Relaxed crystal structures

AlCrO3 (R-3), relaxed in r2SCAN+U:
{"group": "R-3", "cell": {"a": 4.855, "c": 13.396}, "sites": [["Cr", "6c", 0, 0, 0.3479], ["Al", "6c", 0, 0, 0.1491], ["O", "18f", 0.3105, 0.0102, 0.2467]]}

KCrO2 (R-3m), relaxed in r2SCAN+U:
{"group": "R-3m", "cell": {"a": 3.05, "c": 17.877}, "sites": [["K", "3a", 0, 0, 0], ["Cr", "3b", 0, 0, 0.5], ["O", "6c", 0, 0, 0.2238]]}

YCrO3 (Pnma), relaxed in PBE+U:
{"group": "Pnma", "cell": {"a": 5.577, "b": 7.616, "c": 5.286}, "sites": [["Y", "4c", 0.0671, 0.25, 0.9814], ["Cr", "4b", 0, 0, 0.5], ["O", "4c", 0.4603, 0.25, 0.1104], ["O", "8d", 0.3019, 0.0565, 0.6934]]}

ScCrO3 (R-3), relaxed in r2SCAN+U:
{"group": "R-3", "cell": {"a": 5.159, "c": 13.928}, "sites": [["Cr", "6c", 0, 0, 0.3445], ["Sc", "6c", 0, 0, 0.1395], ["O", "18f", 0.2941, 0.9873, 0.2531]]}
